Relaxed crystal structures

Sr2GeSe4 (Ama2), relaxed in r2SCAN+rVV10:
{"group": "Ama2", "cell": {"a": 10.277, "b": 10.537, "c": 7.426}, "sites": [["Sr", "4a", 0, 0, 0], ["Sr", "4b", 0.25, 0.1921, 0.4456], ["Ge", "4b", 0.25, 0.2749, 0.9635], ["Se", "4b", 0.25, 0.0763, 0.8119], ["Se", "4b", 0.25, 0.4312, 0.7342], ["Se", "8c", 0.0605, 0.2828, 0.1435]]}

Rb2SrBr4 (Pbam), relaxed in r2SCAN+rVV10:
{"group": "Pbam", "cell": {"a": 8.459, "b": 13.444, "c": 4.723}, "sites": [["Rb", "4g", 0.0806, 0.3194, 0], ["Sr", "2b", 0, 0, 0.5], ["Br", "4g", 0.2225, 0.052, 0], ["Br", "4h", 0.138, 0.7951, 0.5]]}

Li2SrI4 (C2/m), relaxed in r2SCAN+rVV10:
{"group": "C2/m", "cell": {"a": 14.911, "b": 4.768, "c": 7.691, "beta": 103.32}, "sites": [["Li", "4i", 0.3173, 0, 0.4064], ["Sr", "2a", 0, 0, 0], ["I", "4i", 0.1292, 0, 0.411], ["I", "4i", 0.3696, 0, 0.0907]]}

Li2SrI4 (Cmmm), relaxed in r2SCAN+rVV10:
{"group": "Cmmm", "cell": {"a": 8.673, "b": 12.382, "c": 4.479}, "sites": [["Sr", "2a", 0, 0, 0], ["Li", "4f", 0.25, 0.25, 0.5], ["I", "4h", 0.266, 0, 0.5], ["I", "4i", 0, 0.2599, 0]]}

Na2SrI4 (Cmmm), relaxed in r2SCAN+rVV10:
{"group": "Cmmm", "cell": {"a": 8.965, "b": 12.903, "c": 4.634}, "sites": [["Sr", "2a", 0, 0, 0], ["Na", "4f", 0.25, 0.25, 0.5], ["I", "4h", 0.2562, 0, 0.5], ["I", "4i", 0, 0.2528, 0]]}

SrEr2Se4 (P2/m), relaxed in r2SCAN+rVV10:
{"group": "P2/m", "cell": {"a": 6.951, "b": 4.118, "c": 7.482, "beta": 107.57}, "sites": [["Sr", "1a", 0, 0, 0], ["Er", "1f", 0, 0.5, 0.5], ["Er", "1g", 0.5, 0, 0.5], ["Se", "2m", 0.2392, 0, 0.7185], ["Se", "2n", 0.2643, 0.5, 0.2739]]}

Sr2(CN2)F2 (P-3m1), relaxed in r2SCAN+rVV10:
{"group": "P-3m1", "cell": {"a": 4.011, "c": 8.335}, "sites": [["Sr", "2d", "1/3", "2/3", 0.2964], ["C", "1a", 0, 0, 0], ["N", "2c", 0, 0, 0.1476], ["F", "2d", "1/3", "2/3", 0.596]]}

Sr2(CN2)F2 (Cmce), relaxed in r2SCAN+rVV10:
{"group": "Cmce", "cell": {"a": 12.341, "b": 5.78, "c": 5.775}, "sites": [["Sr", "8d", 0.3643, 0, 0], ["C", "4a", 0, 0, 0], ["N", "8f", 0, 0.1503, 0.1509], ["F", "8e", 0.25, 0.2557, 0.25]]}
